Relaxed structures from a DFT study of interstitial H at the coincidence interface of C54 TiSi2(001) with bcc Ta(110)

They can include metastable forms and reference structures, such as a clean host or a free molecule. Learned potentials proposed many of the starting structures, and made any amorphous part.

A periodic cell (HSi72Ta60Ti36), relaxed in r2SCAN with the first 33 atoms held:
169
Lattice="7.1153 4.1324 0 -7.2 12.3972 0 -0.6965 -0.1469 22.2986" pbc="T T T"
Ta 2.035 4.507 18.835
Ta 0.564 1.54 19.219
Ta -2.115 6.433 19.221
Ta 0.659 7.025 19.24
Ta 3.507 7.469 19.218
Ta -0.79 9.544 19.167
Ta -2.353 11.867 19.162
Ta -3.794 14.383 19.241
Ta -1.022 14.981 19.207
Ta -0.773 4.052 19.287
Ta 4.842 4.965 19.277
Ta -3.633 8.828 19.296
Ta 0.491 12.584 19.294
Ta 2.095 10.055 19.424
Ta -5.242 11.346 19.424
Si 4.44 3.232 21.324
Si -0.367 5.791 21.334
Si -2.848 10.268 21.32
Si -0.292 11.151 21.319
Si 2.057 1.671 21.457
Si -0.278 2.968 21.527
Ti 2.036 4.512 21.451
Si 4.355 6.055 21.519
Si -3.042 7.256 21.472
Si 2.013 7.353 21.452
Si -0.079 14.169 21.454
Ti -0.282 0.277 21.595
Ti -2.762 4.611 21.595
Ti -0.439 8.493 21.567
Ti -2.695 12.928 21.564
Ti -5.122 8.642 21.68
Si 1.973 9.988 21.915
Si -5.097 11.433 21.916
Si 3.977 3.997 1.299
Si 1.483 5.322 1.291
Ti -0.863 6.707 1.331
Ti -0.875 15.017 1.31
Ti 1.572 2.573 1.393
Si -0.777 3.963 1.383
Si 6.236 5.364 1.369
Ti 3.885 6.747 1.391
Si 1.532 8.114 1.372
Si -0.931 9.448 1.365
Si -0.804 12.274 1.352
Si -3.273 13.606 1.378
Si -3.209 8.123 1.487
Si 3.901 9.457 1.519
Ti -3.162 10.841 1.53
Ti 1.424 10.878 1.516
Si -5.636 12.268 1.519
Si 1.462 13.597 1.467
Ti -0.847 2.594 3.549
Ti 3.914 2.615 3.511
Si 1.574 4.004 3.494
Si 6.322 3.991 3.497
Si -0.9 5.327 3.529
Si 3.852 5.319 3.489
Ti 1.516 6.707 3.484
Si -0.835 8.126 3.512
Ti -0.862 10.871 3.527
Si -0.91 13.621 3.479
Si 1.509 1.234 3.586
Ti -3.217 6.718 3.608
Si 3.931 8.106 3.589
Si 1.486 9.43 3.563
Si -3.254 9.455 3.639
Ti -5.609 10.858 3.595
Si -3.221 12.282 3.579
Si 1.556 12.262 3.588
Ti 0.335 4.625 5.639
Ti 5.079 4.679 5.627
Si 2.727 6.055 5.629
Si 0.308 7.424 5.604
Si -6.874 11.589 5.644
Ti 0.303 12.943 5.641
Si -2.062 14.277 5.609
Si 0.372 1.933 5.714
Si -2.09 3.269 5.722
Si 2.67 3.265 5.659
Si -4.446 7.419 5.685
Ti 2.698 8.788 5.713
Si -4.387 10.202 5.72
Si 0.366 10.209 5.655
Si -2.096 11.526 5.701
Ti -4.459 12.927 5.692
Si -1.98 6.029 5.785
Ti -2.024 8.771 5.761
Si 0.264 6.076 7.611
Si 5.126 3.234 7.655
Si 0.27 14.356 7.685
Si 2.749 1.924 7.827
Ti 2.542 4.687 7.797
Si 5.056 6.024 7.81
Si 2.566 7.33 7.833
Ti -4.263 8.779 7.806
Ti 0.372 8.862 7.772
Si 2.754 10.256 7.8
Si 0.323 11.575 7.789
Ti -2.075 12.952 7.844
Ti 0.346 0.522 7.864
Si 0.198 3.262 7.902
Si -1.913 10.234 7.889
Si -4.462 11.554 7.856
Ti -2.147 4.635 8.009
Si -1.975 7.326 8.042
Si 3.967 3.857 9.58
Si -5.646 9.613 9.599
Ti 0.63 7.019 9.842
Si 2.709 8.813 9.821
Ti 1.44 2.302 9.943
Ti 1.558 11.079 9.93
Ti -0.903 14.989 9.863
Ti 3.813 6.543 9.97
Ti -3.15 11.073 9.951
Si -0.716 12.347 10.035
Si 6.06 5.213 10.079
Si -5.654 12.044 10.136
Si -3.238 13.763 10.129
Si -0.872 3.877 10.22
Si -0.621 9.45 10.185
Si -1.916 6.246 10.314
Si -3.442 8.556 10.333
Si 1.864 4.763 10.455
H 1.268 11.993 11.582
Ta 4.156 3.544 12.084
Ta -5.818 9.893 12.114
Ta -2.915 4.8 12.19
Ta 1.341 8.573 12.152
Ta -1.479 2.404 12.291
Ta -0.103 5.5 12.255
Ta -1.434 7.912 12.251
Ta -0.2 10.973 12.277
Ta -7.264 12.351 12.287
Ta -4.439 12.892 12.263
Ta -1.621 13.435 12.281
Ta -4.258 7.255 12.386
Ta -3.013 10.284 12.445
Ta 1.331 3.075 12.469
Ta 2.726 6.096 12.466
Ta 0.607 1.415 14.639
Ta -0.794 3.961 14.613
Ta 2.067 4.503 14.622
Ta 4.89 5.038 14.57
Ta -2.211 6.414 14.6
Ta 0.623 7.029 14.58
Ta 3.51 7.596 14.623
Ta -0.833 9.465 14.623
Ta 1.995 10.011 14.632
Ta -5.167 11.343 14.592
Ta -2.303 11.943 14.627
Ta 0.565 12.488 14.617
Ta -3.722 14.4 14.565
Ta -0.898 14.951 14.593
Ta -3.707 8.886 14.654
Ta -1.507 2.43 16.925
Ta 1.303 2.922 16.863
Ta 4.186 3.511 16.87
Ta -2.921 4.934 16.912
Ta -0.104 5.498 16.886
Ta 2.8 6.082 16.852
Ta -1.511 7.947 16.898
Ta 1.336 8.563 16.922
Ta -3.024 10.406 16.912
Ta -0.124 11.004 16.915
Ta -7.307 12.327 16.894
Ta -4.47 12.841 16.922
Ta -1.615 13.451 16.881
Ta -4.404 7.393 16.963
Ta -5.854 9.868 16.957

A periodic cell (HSi72Ta60Ti36), relaxed in r2SCAN with the first 33 atoms held:
169
Lattice="7.1153 4.1324 0 -7.2 12.3972 0 -0.6965 -0.1469 22.2986" pbc="T T T"
Ta 2.035 4.507 18.835
Ta 0.564 1.54 19.219
Ta -2.115 6.433 19.221
Ta 0.659 7.025 19.24
Ta 3.507 7.469 19.218
Ta -0.79 9.544 19.167
Ta -2.353 11.867 19.162
Ta -3.794 14.383 19.241
Ta -1.022 14.981 19.207
Ta -0.773 4.052 19.287
Ta 4.842 4.965 19.277
Ta -3.633 8.828 19.296
Ta 0.491 12.584 19.294
Ta 2.095 10.055 19.424
Ta -5.242 11.346 19.424
Si 4.44 3.232 21.324
Si -0.367 5.791 21.334
Si -2.848 10.268 21.32
Si -0.292 11.151 21.319
Si 2.057 1.671 21.457
Si -0.278 2.968 21.527
Ti 2.036 4.512 21.451
Si 4.355 6.055 21.519
Si -3.042 7.256 21.472
Si 2.013 7.353 21.452
Si -0.079 14.169 21.454
Ti -0.282 0.277 21.595
Ti -2.762 4.611 21.595
Ti -0.439 8.493 21.567
Ti -2.695 12.928 21.564
Ti -5.122 8.642 21.68
Si 1.973 9.988 21.915
Si -5.097 11.433 21.916
Si 3.977 3.991 1.298
Si 1.484 5.316 1.291
Ti -0.863 6.702 1.331
Ti -0.875 15.011 1.31
Ti 1.572 2.567 1.393
Si -0.777 3.958 1.382
Si 6.236 5.359 1.369
Ti 3.885 6.743 1.39
Si 1.532 8.11 1.371
Si -0.93 9.444 1.365
Si -0.803 12.27 1.352
Si -3.272 13.601 1.378
Si -3.209 8.119 1.486
Si 3.901 9.452 1.518
Ti -3.161 10.836 1.53
Ti 1.424 10.873 1.517
Si -5.636 12.262 1.519
Si 1.463 13.592 1.468
Ti -0.842 2.586 3.548
Ti 3.919 2.607 3.511
Si 1.579 3.997 3.493
Si 6.327 3.985 3.497
Si -0.896 5.321 3.527
Si 3.858 5.312 3.486
Ti 1.52 6.7 3.482
Si -0.832 8.12 3.512
Ti -0.858 10.865 3.527
Si -0.906 13.614 3.481
Si 1.514 1.226 3.586
Ti -3.212 6.712 3.607
Si 3.936 8.099 3.587
Si -3.248 9.45 3.637
Si 1.49 9.423 3.562
Ti -5.605 10.852 3.596
Si -3.215 12.276 3.58
Si 1.562 12.256 3.588
Ti 0.338 4.612 5.636
Ti 5.081 4.667 5.626
Si 2.731 6.042 5.623
Si 0.314 7.415 5.601
Si -6.871 11.58 5.645
Ti 0.308 12.932 5.642
Si -2.058 14.266 5.613
Si 0.376 1.919 5.716
Si -2.087 3.257 5.718
Si 2.674 3.251 5.656
Si -4.44 7.407 5.686
Ti 2.703 8.778 5.712
Si -4.383 10.189 5.718
Si 0.371 10.2 5.655
Si -2.089 11.519 5.704
Ti -4.455 12.914 5.694
Si -1.977 6.019 5.785
Ti -2.019 8.762 5.761
Si 0.266 6.062 7.606
Si 5.134 3.227 7.654
Si 0.298 14.348 7.681
Si 2.749 1.906 7.825
Ti 2.541 4.672 7.789
Si 5.058 6.014 7.807
Si 2.57 7.309 7.824
Ti -4.251 8.769 7.803
Ti 0.385 8.851 7.77
Si 2.758 10.244 7.801
Si 0.339 11.562 7.791
Ti 0.353 0.504 7.87
Si 0.194 3.249 7.903
Si -1.896 10.221 7.887
Si -4.432 11.537 7.855
Ti -2.054 12.943 7.855
Ti -2.143 4.621 8.003
Si -1.958 7.316 8.036
Si 3.942 3.82 9.572
Si -5.669 9.524 9.601
Ti 0.607 7.018 9.836
Si 2.705 8.77 9.812
Ti 1.432 2.275 9.944
Ti 1.567 11.023 9.944
Ti -3.099 11.054 9.948
Ti -0.893 14.973 9.853
Ti 3.804 6.512 9.963
Si 6.016 5.185 10.079
Si -5.606 11.955 10.097
Si -0.651 12.348 10.071
Si -3.244 13.755 10.117
Si -0.877 3.886 10.223
Si -0.644 9.447 10.184
Si -1.932 6.243 10.302
Si -3.509 8.565 10.37
Si 1.844 4.753 10.452
H 1.222 1.415 11.687
Ta 4.18 3.584 12.077
Ta -5.855 9.828 12.102
Ta -2.954 4.822 12.186
Ta -1.47 7.916 12.247
Ta 1.312 8.587 12.15
Ta -1.507 2.415 12.287
Ta -0.132 5.523 12.255
Ta -0.183 10.984 12.268
Ta -7.269 12.335 12.272
Ta -4.424 12.866 12.251
Ta -1.636 13.434 12.276
Ta -4.357 7.288 12.407
Ta 1.321 3.151 12.5
Ta 2.705 6.113 12.456
Ta -3.008 10.288 12.45
Ta -0.808 3.972 14.611
Ta 4.885 5.052 14.571
Ta -2.233 6.426 14.598
Ta 0.605 7.044 14.581
Ta 3.498 7.606 14.619
Ta -0.848 9.473 14.617
Ta 1.976 10.014 14.635
Ta -5.172 11.347 14.595
Ta -2.316 11.954 14.629
Ta 0.55 12.49 14.595
Ta -3.735 14.415 14.564
Ta -0.909 14.96 14.582
Ta 0.592 1.423 14.656
Ta 2.066 4.536 14.65
Ta -3.731 8.895 14.655
Ta -1.51 2.435 16.926
Ta 1.299 2.927 16.868
Ta 4.185 3.518 16.868
Ta -2.929 4.941 16.91
Ta -0.114 5.504 16.885
Ta 2.796 6.094 16.859
Ta -1.523 7.952 16.897
Ta 1.326 8.569 16.923
Ta -3.034 10.41 16.913
Ta -0.135 11.009 16.914
Ta -7.309 12.331 16.895
Ta -4.472 12.847 16.921
Ta -1.619 13.457 16.877
Ta -4.413 7.397 16.967
Ta -5.862 9.872 16.953

A periodic cell (HSi72Ta60Ti36), relaxed in r2SCAN with the first 33 atoms held:
169
Lattice="7.1153 4.1324 0 -7.2 12.3972 0 -0.6965 -0.1469 22.2986" pbc="T T T"
Ta 2.035 4.507 18.835
Ta 0.564 1.54 19.219
Ta -2.115 6.433 19.221
Ta 0.659 7.025 19.24
Ta 3.507 7.469 19.218
Ta -0.79 9.544 19.167
Ta -2.353 11.867 19.162
Ta -3.794 14.383 19.241
Ta -1.022 14.981 19.207
Ta -0.773 4.052 19.287
Ta 4.842 4.965 19.277
Ta -3.633 8.828 19.296
Ta 0.491 12.584 19.294
Ta 2.095 10.055 19.424
Ta -5.242 11.346 19.424
Si 4.44 3.232 21.324
Si -0.367 5.791 21.334
Si -2.848 10.268 21.32
Si -0.292 11.151 21.319
Si 2.057 1.671 21.457
Si -0.278 2.968 21.527
Ti 2.036 4.512 21.451
Si 4.355 6.055 21.519
Si -3.042 7.256 21.472
Si 2.013 7.353 21.452
Si -0.079 14.169 21.454
Ti -0.282 0.277 21.595
Ti -2.762 4.611 21.595
Ti -0.439 8.493 21.567
Ti -2.695 12.928 21.564
Ti -5.122 8.642 21.68
Si 1.973 9.988 21.915
Si -5.097 11.433 21.916
Si 3.979 4.002 1.298
Si 1.486 5.328 1.291
Ti -0.86 6.713 1.332
Ti -0.873 15.021 1.309
Ti 1.575 2.579 1.392
Si -0.775 3.969 1.381
Si 6.238 5.37 1.366
Ti 3.888 6.754 1.39
Si 1.533 8.121 1.372
Si -0.928 9.454 1.367
Si -0.802 12.279 1.353
Si -3.271 13.611 1.378
Si -3.206 8.13 1.486
Si 3.905 9.464 1.518
Ti -3.159 10.847 1.53
Ti 1.427 10.884 1.517
Si -5.634 12.273 1.517
Si 1.465 13.602 1.467
Ti -0.846 2.601 3.543
Ti 3.917 2.621 3.51
Si 1.576 4.011 3.493
Si 6.324 3.998 3.493
Si -0.899 5.335 3.527
Si 3.853 5.326 3.487
Ti 1.517 6.714 3.484
Si -0.834 8.134 3.515
Ti -0.86 10.878 3.529
Si -0.906 13.626 3.48
Si 1.513 1.24 3.581
Ti -3.216 6.726 3.608
Si 3.932 8.113 3.587
Si 1.487 9.437 3.565
Si -3.251 9.462 3.639
Ti -5.605 10.864 3.594
Si -3.215 12.288 3.579
Si 1.559 12.269 3.59
Ti 0.34 4.643 5.638
Ti 5.084 4.689 5.622
Si 2.731 6.067 5.628
Si 0.315 7.438 5.606
Si -6.871 11.598 5.637
Ti 0.308 12.953 5.644
Si -2.058 14.284 5.61
Si 0.376 1.948 5.7
Si -2.085 3.28 5.716
Si 2.677 3.279 5.656
Si -4.44 7.43 5.69
Ti 2.705 8.802 5.714
Si -4.381 10.214 5.719
Si 0.371 10.222 5.66
Si -2.091 11.539 5.708
Ti -4.455 12.941 5.688
Si -1.976 6.043 5.781
Ti -2.02 8.787 5.766
Si 5.132 3.245 7.649
Si 0.269 6.095 7.617
Si 0.287 14.374 7.684
Ti 0.342 0.543 7.841
Si 2.748 1.938 7.822
Ti 2.543 4.7 7.796
Si 5.059 6.033 7.802
Si 2.575 7.341 7.832
Ti -4.255 8.797 7.812
Ti 0.378 8.874 7.777
Si 2.755 10.268 7.806
Si -4.464 11.576 7.846
Si 0.33 11.588 7.795
Si 0.198 3.276 7.885
Si -1.903 10.247 7.904
Ti -2.062 12.967 7.856
Ti -2.147 4.642 7.998
Si -1.976 7.333 8.036
Si 3.976 3.869 9.575
Si -5.657 9.598 9.609
Ti 0.662 7.04 9.847
Si 2.74 8.814 9.823
Ti 1.435 2.353 9.926
Ti 1.558 11.054 9.941
Ti -0.915 14.978 9.856
Ti 3.826 6.54 9.967
Ti -3.18 11.092 9.95
Si 6.086 5.203 10.076
Si -5.723 12.123 10.062
Si -0.64 12.37 10.084
Si -3.265 13.775 10.12
Si -0.896 3.856 10.203
Si -0.638 9.44 10.204
Si -1.864 6.201 10.28
Si -3.485 8.553 10.364
Si 1.885 4.782 10.459
H -4.281 11.089 11.535
Ta 4.147 3.535 12.078
Ta -5.87 9.765 12.124
Ta -2.912 4.806 12.192
Ta -0.094 5.48 12.248
Ta -1.429 7.861 12.243
Ta 1.352 8.574 12.155
Ta -1.471 2.395 12.288
Ta -0.169 10.974 12.271
Ta -7.268 12.309 12.284
Ta -4.455 12.879 12.252
Ta -1.649 13.411 12.282
Ta -4.339 7.267 12.406
Ta 1.334 3.069 12.469
Ta 2.739 6.104 12.468
Ta -2.915 10.216 12.463
Ta 0.605 1.397 14.63
Ta -0.79 3.952 14.61
Ta 2.068 4.497 14.619
Ta 4.893 5.029 14.568
Ta -2.213 6.405 14.599
Ta 0.625 7.019 14.576
Ta 3.518 7.589 14.624
Ta -0.83 9.45 14.628
Ta 1.993 9.994 14.637
Ta -5.173 11.321 14.621
Ta -2.306 11.925 14.641
Ta 0.556 12.474 14.596
Ta -3.732 14.389 14.559
Ta -0.902 14.938 14.592
Ta -3.724 8.864 14.681
Ta -1.505 2.423 16.923
Ta 1.306 2.915 16.859
Ta 4.186 3.505 16.869
Ta -2.917 4.927 16.91
Ta -0.101 5.491 16.885
Ta 2.803 6.076 16.853
Ta -1.516 7.936 16.899
Ta 1.336 8.557 16.921
Ta -3.028 10.397 16.921
Ta -0.13 11.001 16.918
Ta -7.308 12.321 16.895
Ta -4.471 12.836 16.923
Ta -1.619 13.449 16.88
Ta -4.407 7.383 16.973
Ta -5.857 9.862 16.959

A periodic cell (HSi72Ta60Ti36), relaxed in r2SCAN with the first 33 atoms held:
169
Lattice="7.1153 4.1324 0 -7.2 12.3972 0 -0.6965 -0.1469 22.2986" pbc="T T T"
Ta 2.035 4.507 18.835
Ta 0.564 1.54 19.219
Ta -2.115 6.433 19.221
Ta 0.659 7.025 19.24
Ta 3.507 7.469 19.218
Ta -0.79 9.544 19.167
Ta -2.353 11.867 19.162
Ta -3.794 14.383 19.241
Ta -1.022 14.981 19.207
Ta -0.773 4.052 19.287
Ta 4.842 4.965 19.277
Ta -3.633 8.828 19.296
Ta 0.491 12.584 19.294
Ta 2.095 10.055 19.424
Ta -5.242 11.346 19.424
Si 4.44 3.232 21.324
Si -0.367 5.791 21.334
Si -2.848 10.268 21.32
Si -0.292 11.151 21.319
Si 2.057 1.671 21.457
Si -0.278 2.968 21.527
Ti 2.036 4.512 21.451
Si 4.355 6.055 21.519
Si -3.042 7.256 21.472
Si 2.013 7.353 21.452
Si -0.079 14.169 21.454
Ti -0.282 0.277 21.595
Ti -2.762 4.611 21.595
Ti -0.439 8.493 21.567
Ti -2.695 12.928 21.564
Ti -5.122 8.642 21.68
Si 1.973 9.988 21.915
Si -5.097 11.433 21.916
Si 3.98 3.995 1.297
Si 1.486 5.321 1.29
Ti -0.86 6.707 1.331
Ti -0.873 15.015 1.31
Ti 1.575 2.571 1.392
Si -0.774 3.962 1.381
Si 6.239 5.363 1.368
Ti 3.888 6.747 1.389
Si 1.534 8.115 1.371
Si -0.927 9.448 1.367
Si -0.801 12.273 1.352
Si -3.27 13.604 1.379
Si -3.206 8.123 1.487
Si 3.904 9.458 1.518
Ti -3.159 10.84 1.53
Ti 1.428 10.878 1.518
Si -5.634 12.267 1.518
Si 1.465 13.596 1.468
Ti -0.838 2.593 3.545
Ti 3.925 2.613 3.51
Si 1.583 4.002 3.49
Si 6.332 3.991 3.494
Si -0.893 5.327 3.527
Si 3.863 5.318 3.485
Ti 1.524 6.705 3.482
Si -0.828 8.126 3.513
Ti -0.853 10.87 3.529
Si -0.9 13.619 3.483
Si 1.521 1.232 3.584
Ti -3.21 6.717 3.609
Si 3.939 8.104 3.586
Si 1.493 9.428 3.565
Si -3.245 9.454 3.64
Ti -5.598 10.857 3.596
Si -3.209 12.281 3.579
Si 1.566 12.262 3.59
Ti 0.346 4.623 5.632
Ti 5.089 4.676 5.624
Si 2.739 6.05 5.62
Si 0.32 7.425 5.602
Si -6.865 11.586 5.641
Ti 0.314 12.94 5.646
Si -2.052 14.276 5.612
Si 0.384 1.932 5.708
Si -2.08 3.267 5.718
Si 2.682 3.262 5.655
Si -4.435 7.416 5.69
Ti 2.71 8.787 5.712
Si -4.376 10.2 5.723
Si 0.377 10.21 5.659
Si -2.085 11.527 5.707
Ti -4.449 12.921 5.691
Si -1.97 6.029 5.786
Ti -2.014 8.773 5.765
Si 0.277 6.065 7.604
Si 5.152 3.24 7.658
Si 0.299 14.361 7.684
Si 2.77 1.919 7.816
Ti 2.559 4.685 7.79
Si 5.077 6.021 7.803
Si 2.571 7.317 7.822
Ti -4.249 8.779 7.81
Ti 0.385 8.86 7.774
Si 2.763 10.249 7.802
Si 0.342 11.574 7.799
Ti 0.372 0.52 7.853
Si 0.214 3.26 7.893
Si -1.898 10.235 7.898
Si -4.442 11.551 7.862
Ti -2.046 12.952 7.855
Ti -2.129 4.631 8.006
Si -1.949 7.327 8.035
Si 3.955 3.812 9.574
Si -5.654 9.569 9.607
Ti 0.584 7.028 9.832
Si 2.704 8.76 9.814
Ti 1.472 2.3 9.932
Ti 1.578 11.029 9.947
Ti -0.896 14.978 9.864
Si 6.129 5.216 10.045
Ti 3.825 6.503 9.951
Ti -3.119 11.077 9.959
Si -5.652 12.032 10.133
Si -0.642 12.354 10.072
Si -3.235 13.756 10.131
Si -0.87 3.88 10.22
Si -0.652 9.458 10.189
Si -1.952 6.255 10.31
Si 1.799 4.768 10.422
Si -3.51 8.584 10.378
H 4.194 5.555 11.565
Ta 4.125 3.5 12.094
Ta -5.852 9.838 12.108
Ta -2.959 4.823 12.185
Ta 1.303 8.588 12.151
Ta -1.464 2.418 12.296
Ta -0.144 5.507 12.259
Ta -1.477 7.918 12.252
Ta -0.178 10.989 12.272
Ta -7.275 12.338 12.282
Ta -4.445 12.88 12.262
Ta -1.635 13.422 12.285
Ta 2.637 6.127 12.447
Ta -4.355 7.296 12.411
Ta 1.332 3.088 12.457
Ta -3.006 10.297 12.458
Ta 0.598 1.416 14.629
Ta -0.807 3.967 14.615
Ta 2.046 4.511 14.623
Ta 4.881 5.039 14.59
Ta -2.237 6.42 14.601
Ta 0.598 7.037 14.582
Ta 3.492 7.597 14.618
Ta -0.846 9.472 14.621
Ta 1.977 10.009 14.636
Ta -5.176 11.344 14.597
Ta -2.312 11.947 14.638
Ta 0.555 12.489 14.598
Ta -3.732 14.403 14.561
Ta -0.908 14.955 14.592
Ta -3.729 8.894 14.658
Ta -1.516 2.433 16.923
Ta 1.295 2.925 16.859
Ta 4.179 3.515 16.871
Ta -2.931 4.936 16.911
Ta -0.116 5.499 16.886
Ta 2.79 6.087 16.851
Ta -1.523 7.949 16.898
Ta 1.326 8.565 16.925
Ta -3.032 10.408 16.917
Ta -0.134 11.007 16.917
Ta -7.313 12.33 16.895
Ta -4.474 12.845 16.922
Ta -1.62 13.456 16.88
Ta -4.413 7.395 16.967
Ta -5.861 9.872 16.956

A periodic cell (HSi72Ta60Ti36), relaxed in r2SCAN with the first 33 atoms held:
169
Lattice="7.1153 4.1324 0 -7.2 12.3972 0 -0.6965 -0.1469 22.2986" pbc="T T T"
Ta 2.035 4.507 18.835
Ta 0.564 1.54 19.219
Ta -2.115 6.433 19.221
Ta 0.659 7.025 19.24
Ta 3.507 7.469 19.218
Ta -0.79 9.544 19.167
Ta -2.353 11.867 19.162
Ta -3.794 14.383 19.241
Ta -1.022 14.981 19.207
Ta -0.773 4.052 19.287
Ta 4.842 4.965 19.277
Ta -3.633 8.828 19.296
Ta 0.491 12.584 19.294
Ta 2.095 10.055 19.424
Ta -5.242 11.346 19.424
Si 4.44 3.232 21.324
Si -0.367 5.791 21.334
Si -2.848 10.268 21.32
Si -0.292 11.151 21.319
Si 2.057 1.671 21.457
Si -0.278 2.968 21.527
Ti 2.036 4.512 21.451
Si 4.355 6.055 21.519
Si -3.042 7.256 21.472
Si 2.013 7.353 21.452
Si -0.079 14.169 21.454
Ti -0.282 0.277 21.595
Ti -2.762 4.611 21.595
Ti -0.439 8.493 21.567
Ti -2.695 12.928 21.564
Ti -5.122 8.642 21.68
Si 1.973 9.988 21.915
Si -5.097 11.433 21.916
Si 3.979 3.993 1.296
Si 1.486 5.319 1.29
Ti -0.86 6.706 1.331
Ti -0.873 15.014 1.309
Ti 1.574 2.57 1.392
Si -0.775 3.961 1.381
Si 6.239 5.362 1.368
Ti 3.888 6.746 1.389
Si 1.533 8.114 1.37
Si -0.928 9.448 1.366
Si -0.801 12.271 1.351
Si -3.27 13.602 1.379
Si -3.206 8.122 1.486
Si 3.904 9.457 1.518
Ti -3.16 10.839 1.531
Ti 1.427 10.877 1.517
Si -5.635 12.265 1.518
Si 1.465 13.595 1.468
Ti -0.838 2.59 3.546
Ti 3.924 2.612 3.509
Si 1.583 4.001 3.492
Si 6.332 3.988 3.494
Si -0.892 5.325 3.527
Si 3.861 5.317 3.484
Ti 1.523 6.704 3.48
Si -0.83 8.125 3.512
Ti -0.854 10.868 3.528
Si -0.899 13.617 3.48
Si 1.521 1.229 3.586
Ti -3.21 6.715 3.608
Si 3.939 8.103 3.586
Si 1.493 9.427 3.563
Si -3.245 9.453 3.641
Ti -5.599 10.855 3.597
Si -3.21 12.279 3.581
Si 1.566 12.261 3.589
Ti 0.345 4.62 5.636
Ti 5.087 4.672 5.62
Si 2.736 6.05 5.62
Si 0.322 7.426 5.598
Si -6.866 11.584 5.644
Ti 0.314 12.937 5.644
Si -2.053 14.267 5.608
Si 0.383 1.925 5.71
Si -2.08 3.264 5.715
Si 2.681 3.257 5.655
Si -4.435 7.416 5.689
Ti 2.709 8.786 5.712
Si -4.376 10.198 5.724
Si 0.377 10.209 5.657
Si -2.084 11.523 5.707
Ti -4.449 12.92 5.696
Si -1.97 6.026 5.782
Ti -2.013 8.77 5.765
Si 5.153 3.226 7.643
Si 0.274 6.076 7.6
Si 0.303 14.354 7.683
Si 2.764 1.918 7.828
Ti 2.552 4.679 7.786
Si 5.074 6.014 7.798
Si 2.584 7.319 7.822
Ti -4.245 8.777 7.811
Ti 0.39 8.857 7.77
Si 2.764 10.254 7.805
Si 0.342 11.571 7.797
Ti 0.367 0.514 7.864
Si 0.211 3.252 7.893
Si -1.895 10.229 7.898
Si -4.439 11.548 7.866
Ti -2.048 12.949 7.854
Ti -2.135 4.625 8.001
Si -1.96 7.314 8.031
Si 3.988 3.841 9.558
Si -5.652 9.564 9.608
Ti 0.643 7.033 9.829
Si 2.733 8.786 9.81
Ti 1.435 2.281 9.938
Ti 3.833 6.511 9.947
Ti -0.895 14.978 9.854
Ti 1.567 11.031 9.953
Ti -3.11 11.073 9.961
Si 6.065 5.195 10.08
Si -5.637 12.017 10.139
Si -0.646 12.364 10.072
Si -3.245 13.76 10.124
Si -0.889 3.858 10.209
Si -0.636 9.448 10.19
Si -1.88 6.23 10.293
Si 1.887 4.729 10.44
Si -3.509 8.573 10.373
H 1.122 6.83 11.692
Ta 4.153 3.553 12.069
Ta -5.861 9.84 12.109
Ta -2.951 4.83 12.18
Ta -1.488 7.921 12.245
Ta 1.311 8.643 12.173
Ta -1.493 2.409 12.283
Ta -0.143 5.482 12.264
Ta -0.197 11.002 12.27
Ta -7.262 12.346 12.284
Ta -4.447 12.893 12.264
Ta -1.643 13.435 12.282
Ta 2.75 6.09 12.442
Ta -4.363 7.307 12.415
Ta 1.315 3.077 12.461
Ta -3.019 10.3 12.463
Ta 0.597 1.421 14.636
Ta -0.814 3.963 14.613
Ta 2.052 4.519 14.614
Ta 4.881 5.046 14.563
Ta -2.235 6.423 14.597
Ta 0.592 7.038 14.616
Ta 3.491 7.598 14.617
Ta -0.85 9.473 14.616
Ta 1.974 10.018 14.64
Ta -5.181 11.35 14.599
Ta -2.317 11.953 14.638
Ta 0.547 12.498 14.602
Ta -3.735 14.413 14.561
Ta -0.911 14.96 14.592
Ta -3.732 8.898 14.658
Ta -1.513 2.434 16.922
Ta 1.297 2.93 16.859
Ta 4.18 3.517 16.869
Ta -2.93 4.937 16.908
Ta -0.112 5.501 16.887
Ta 2.793 6.086 16.851
Ta -1.525 7.949 16.899
Ta 1.326 8.561 16.928
Ta -3.035 10.411 16.917
Ta -0.136 11.007 16.917
Ta -7.314 12.332 16.894
Ta -4.476 12.846 16.922
Ta -1.622 13.457 16.881
Ta -4.414 7.396 16.969
Ta -5.865 9.874 16.958
